Relaxed structures from a DFT study of CH4 adsorbed on bare β-Si3N4(0001)

They can include metastable forms and reference structures, such as a clean host or a free molecule. Learned potentials proposed many of the starting structures, and made any amorphous part.

A slab (CH22N60Si45), relaxed in r2SCAN+rVV10 with the first 60 atoms held:
128
Lattice="13.1581 0 0 -6.5791 11.3953 0 0 0 24" pbc="T T F"
H 10.907 0.976 5
H 6.859 1.361 5
H 1.971 1.461 5
H 4.328 4.775 5
H 0.28 5.159 5
H 8.55 5.26 5
H -2.251 8.573 5
H 6.859 8.957 5
H 1.971 9.058 5
H 4.546 1.866 5.36
H -0.657 2.727 5.36
H 9.268 3.005 5.359
H -2.033 5.664 5.36
H 5.922 6.525 5.36
H 2.689 6.803 5.359
H 4.546 9.463 5.36
H -0.657 10.323 5.36
H -3.89 10.602 5.359
N 8.772 0 6.197
Si 10.487 0.212 6.197
Si 7.731 1.379 6.197
Si 1.52 2.207 6.197
N -0.203 2.392 6.197
N 4.609 2.426 6.197
N 8.752 2.779 6.197
N 2.193 3.798 6.197
Si 3.908 4.011 6.197
Si 1.152 5.177 6.197
Si 8.099 6.006 6.197
N -1.97 6.225 6.197
N 6.376 6.191 6.197
N 2.173 6.577 6.197
N -4.386 7.597 6.197
Si -2.672 7.809 6.197
Si 7.731 8.975 6.197
Si 1.52 9.804 6.197
N -0.203 9.989 6.197
N 4.609 10.023 6.197
N -4.406 10.375 6.197
N 4.386 0 7.649
N 10.985 1.02 7.649
N 1.97 1.372 7.649
N 6.782 1.406 7.649
Si 5.059 1.591 7.649
Si -1.152 2.42 7.649
Si 9.251 3.586 7.649
N -2.193 3.799 7.649
N 4.406 4.818 7.649
N 0.203 5.205 7.649
N 8.549 5.171 7.649
Si -1.52 5.389 7.649
Si 5.427 6.218 7.649
Si 2.672 7.384 7.649
N 4.386 7.597 7.649
N -2.173 8.617 7.649
N 1.97 8.969 7.649
N 6.782 9.003 7.649
Si 5.059 9.188 7.649
Si -1.152 10.017 7.649
Si -3.908 11.183 7.649
N 8.771 0 9.118
Si 10.502 0.188 9.073
Si 7.746 1.406 9.072
Si 1.487 2.198 9.098
N -0.233 2.356 9.114
N 4.655 2.416 9.115
N 8.736 2.822 9.113
N 2.196 3.792 9.12
Si 3.92 3.981 9.069
Si 1.169 5.197 9.071
Si 8.067 6.006 9.072
N -1.927 6.215 9.113
N 6.345 6.158 9.114
N 2.158 6.618 9.112
N -4.385 7.596 9.12
Si -2.654 7.78 9.072
Si 7.747 8.999 9.069
Si 1.488 9.805 9.073
N -0.235 9.952 9.116
N 4.655 10.015 9.114
N -4.419 10.414 9.11
N 10.895 1.038 10.542
N 6.817 1.329 10.549
N 4.323 4.831 10.537
N 0.234 5.123 10.537
N 8.597 5.235 10.544
N -2.255 8.62 10.549
N 6.814 8.915 10.54
N 2.023 9.04 10.547
N 2.013 1.425 10.576
Si 5.082 1.578 10.634
Si -1.163 2.414 10.641
Si 9.254 3.611 10.633
N -2.195 3.799 10.584
Si -1.494 5.372 10.633
Si 5.402 6.207 10.634
Si 2.666 7.408 10.636
N 4.382 7.599 10.593
Si 5.08 9.176 10.636
Si -1.173 9.998 10.639
Si -3.907 11.201 10.626
N -2.191 11.393 10.597
Si 7.963 1.469 11.791
Si 3.853 3.784 11.779
Si 1.377 5.253 11.78
Si 7.905 6.139 11.795
Si -2.706 7.556 11.791
Si -5.199 9.032 11.779
Si 1.333 9.959 11.792
Si 3.88 11.376 11.789
Si 1.352 2.276 11.913
N -0.25 2.35 12.034
N 4.635 2.406 12.033
N 8.761 2.832 12.042
N -1.928 6.183 12.043
N 6.325 6.173 12.041
N 2.171 6.62 12.034
N -0.247 9.976 12.044
N 4.658 10 12.041
N -4.374 10.378 12.023
N 2.186 3.8 12.246
N 8.778 0.002 12.259
N 8.773 7.574 12.262
H 2.938 1.497 13.114
H 1.118 1.081 13.559
C 2.152 1.301 13.875
H 2.48 0.34 14.266
H 2.152 2.102 14.608

A slab (CH22N60Si45), relaxed in r2SCAN+rVV10 with the first 60 atoms held:
128
Lattice="13.1581 0 0 -6.5791 11.3953 0 0 0 24" pbc="T T F"
H 10.907 0.976 5
H 6.859 1.361 5
H 1.971 1.461 5
H 4.328 4.775 5
H 0.28 5.159 5
H 8.55 5.26 5
H -2.251 8.573 5
H 6.859 8.957 5
H 1.971 9.058 5
H 4.546 1.866 5.36
H -0.657 2.727 5.36
H 9.268 3.005 5.359
H -2.033 5.664 5.36
H 5.922 6.525 5.36
H 2.689 6.803 5.359
H 4.546 9.463 5.36
H -0.657 10.323 5.36
H -3.89 10.602 5.359
N 8.772 0 6.197
Si 10.487 0.212 6.197
Si 7.731 1.379 6.197
Si 1.52 2.207 6.197
N -0.203 2.392 6.197
N 4.609 2.426 6.197
N 8.752 2.779 6.197
N 2.193 3.798 6.197
Si 3.908 4.011 6.197
Si 1.152 5.177 6.197
Si 8.099 6.006 6.197
N -1.97 6.225 6.197
N 6.376 6.191 6.197
N 2.173 6.577 6.197
N -4.386 7.597 6.197
Si -2.672 7.809 6.197
Si 7.731 8.975 6.197
Si 1.52 9.804 6.197
N -0.203 9.989 6.197
N 4.609 10.023 6.197
N -4.406 10.375 6.197
N 4.386 0 7.649
N 10.985 1.02 7.649
N 1.97 1.372 7.649
N 6.782 1.406 7.649
Si 5.059 1.591 7.649
Si -1.152 2.42 7.649
Si 9.251 3.586 7.649
N -2.193 3.799 7.649
N 4.406 4.818 7.649
N 0.203 5.205 7.649
N 8.549 5.171 7.649
Si -1.52 5.389 7.649
Si 5.427 6.218 7.649
Si 2.672 7.384 7.649
N 4.386 7.597 7.649
N -2.173 8.617 7.649
N 1.97 8.969 7.649
N 6.782 9.003 7.649
Si 5.059 9.188 7.649
Si -1.152 10.017 7.649
Si -3.908 11.183 7.649
N 8.771 -0.001 9.116
Si 10.502 0.187 9.073
Si 7.747 1.405 9.072
Si 1.487 2.2 9.096
N -0.234 2.356 9.114
N 4.656 2.416 9.116
N 8.735 2.823 9.113
N 2.196 3.793 9.117
Si 3.921 3.981 9.07
Si 1.169 5.198 9.07
Si 8.066 6.006 9.072
N -1.925 6.216 9.113
N 6.345 6.157 9.115
N 2.158 6.619 9.112
N -4.385 7.596 9.119
Si -2.654 7.78 9.072
Si 7.747 9 9.069
Si 1.489 9.804 9.073
N -0.234 9.951 9.115
N 4.656 10.015 9.115
N -4.419 10.414 9.111
N 10.894 1.036 10.542
N 6.82 1.325 10.548
N 4.321 4.827 10.542
N 0.235 5.122 10.538
N 8.598 5.238 10.545
N -2.257 8.623 10.549
N 6.816 8.92 10.543
N 2.023 9.039 10.547
N 2.01 1.429 10.574
Si 5.086 1.579 10.637
Si -1.167 2.413 10.64
Si 9.252 3.613 10.634
N 10.962 3.8 10.584
Si -1.494 5.373 10.633
Si 5.401 6.204 10.636
Si 2.667 7.408 10.637
N 4.384 7.597 10.592
Si 5.081 9.175 10.636
Si -1.172 9.999 10.637
Si -3.903 11.207 10.622
N -2.189 11.394 10.592
Si 7.963 1.469 11.791
Si 3.857 3.769 11.781
Si 1.382 5.25 11.778
Si 7.906 6.147 11.794
Si -2.704 7.559 11.791
Si -5.197 9.043 11.782
Si 1.334 9.959 11.792
Si 3.88 11.375 11.79
Si 1.337 2.283 11.905
N -0.262 2.352 12.039
N 4.651 2.402 12.039
N 8.76 2.832 12.042
N -1.929 6.185 12.042
N 6.327 6.178 12.042
N 2.174 6.617 12.034
N -0.246 9.975 12.043
N 4.656 9.998 12.041
N -4.38 10.397 12.026
N 2.188 3.792 12.244
N 8.779 0.002 12.259
N 8.774 7.584 12.261
H 1.943 0.841 13.072
C 2.035 1.401 14.04
H 3.066 1.72 14.15
H 1.321 2.198 14.243
H 1.789 0.566 14.696

A slab (CH22N60Si45), relaxed in r2SCAN+rVV10 with the first 60 atoms held:
128
Lattice="13.1581 0 0 -6.5791 11.3953 0 0 0 24" pbc="T T F"
H 10.907 0.976 5
H 6.859 1.361 5
H 1.971 1.461 5
H 4.328 4.775 5
H 0.28 5.159 5
H 8.55 5.26 5
H -2.251 8.573 5
H 6.859 8.957 5
H 1.971 9.058 5
H 4.546 1.866 5.36
H -0.657 2.727 5.36
H 9.268 3.005 5.359
H -2.033 5.664 5.36
H 5.922 6.525 5.36
H 2.689 6.803 5.359
H 4.546 9.463 5.36
H -0.657 10.323 5.36
H -3.89 10.602 5.359
N 8.772 0 6.197
Si 10.487 0.212 6.197
Si 7.731 1.379 6.197
Si 1.52 2.207 6.197
N -0.203 2.392 6.197
N 4.609 2.426 6.197
N 8.752 2.779 6.197
N 2.193 3.798 6.197
Si 3.908 4.011 6.197
Si 1.152 5.177 6.197
Si 8.099 6.006 6.197
N -1.97 6.225 6.197
N 6.376 6.191 6.197
N 2.173 6.577 6.197
N -4.386 7.597 6.197
Si -2.672 7.809 6.197
Si 7.731 8.975 6.197
Si 1.52 9.804 6.197
N -0.203 9.989 6.197
N 4.609 10.023 6.197
N -4.406 10.375 6.197
N 4.386 0 7.649
N 10.985 1.02 7.649
N 1.97 1.372 7.649
N 6.782 1.406 7.649
Si 5.059 1.591 7.649
Si -1.152 2.42 7.649
Si 9.251 3.586 7.649
N -2.193 3.799 7.649
N 4.406 4.818 7.649
N 0.203 5.205 7.649
N 8.549 5.171 7.649
Si -1.52 5.389 7.649
Si 5.427 6.218 7.649
Si 2.672 7.384 7.649
N 4.386 7.597 7.649
N -2.173 8.617 7.649
N 1.97 8.969 7.649
N 6.782 9.003 7.649
Si 5.059 9.188 7.649
Si -1.152 10.017 7.649
Si -3.908 11.183 7.649
Si 10.5 0.194 9.074
Si 7.747 1.399 9.07
Si 1.483 2.196 9.129
N -0.233 2.359 9.105
N 4.66 2.407 9.12
N 8.73 2.817 9.107
N 2.206 3.788 9.115
Si 3.926 3.98 9.078
Si 1.177 5.188 9.069
Si 8.063 6 9.074
N -1.926 6.214 9.116
N 6.346 6.169 9.116
N 2.162 6.617 9.108
N -4.384 7.595 9.138
Si -2.647 7.775 9.072
Si 7.751 8.993 9.055
Si 1.494 9.805 9.072
N -0.235 9.949 9.117
N 4.655 10.018 9.112
N -4.405 10.399 9.112
N 2.192 11.392 9.108
N 10.887 1.047 10.532
N 6.825 1.305 10.547
N 0.243 5.119 10.526
N 8.599 5.218 10.536
N 2.033 9.045 10.544
N 6.815 8.959 10.53
N 1.979 1.41 10.596
Si 5.096 1.592 10.65
Si -1.14 2.415 10.648
Si 9.266 3.592 10.623
N 10.963 3.791 10.561
N 4.34 4.823 10.551
Si -1.473 5.343 10.623
Si 5.393 6.208 10.633
Si 2.656 7.401 10.638
N 4.381 7.603 10.596
N -2.249 8.611 10.562
Si 5.056 9.187 10.634
Si -1.154 9.991 10.642
Si -3.896 11.261 10.555
N -2.19 11.384 10.64
Si 10.485 0.009 11.802
Si 7.967 1.469 11.792
Si 3.833 3.759 11.793
Si 1.395 5.222 11.773
Si 7.93 6.086 11.81
Si -2.656 7.512 11.783
Si 7.924 8.892 11.763
Si 1.352 9.962 11.795
N -0.26 2.342 12.027
N 4.698 2.428 12.038
N 8.748 2.842 12.038
N 6.356 6.263 12.029
N 2.141 6.624 12.023
N -0.232 9.962 12.048
N 4.668 10.013 12.042
N -4.398 10.3 11.965
Si 1.362 2.142 12.133
N -1.909 6.133 12.051
N 2.189 3.793 12.231
N 8.792 0.008 12.261
N -4.341 7.532 12.285
H -3.76 10.409 12.745
H 3.03 1.068 13.664
C 1.969 1.324 13.686
H 1.362 0.457 13.944
H 1.836 2.065 14.48
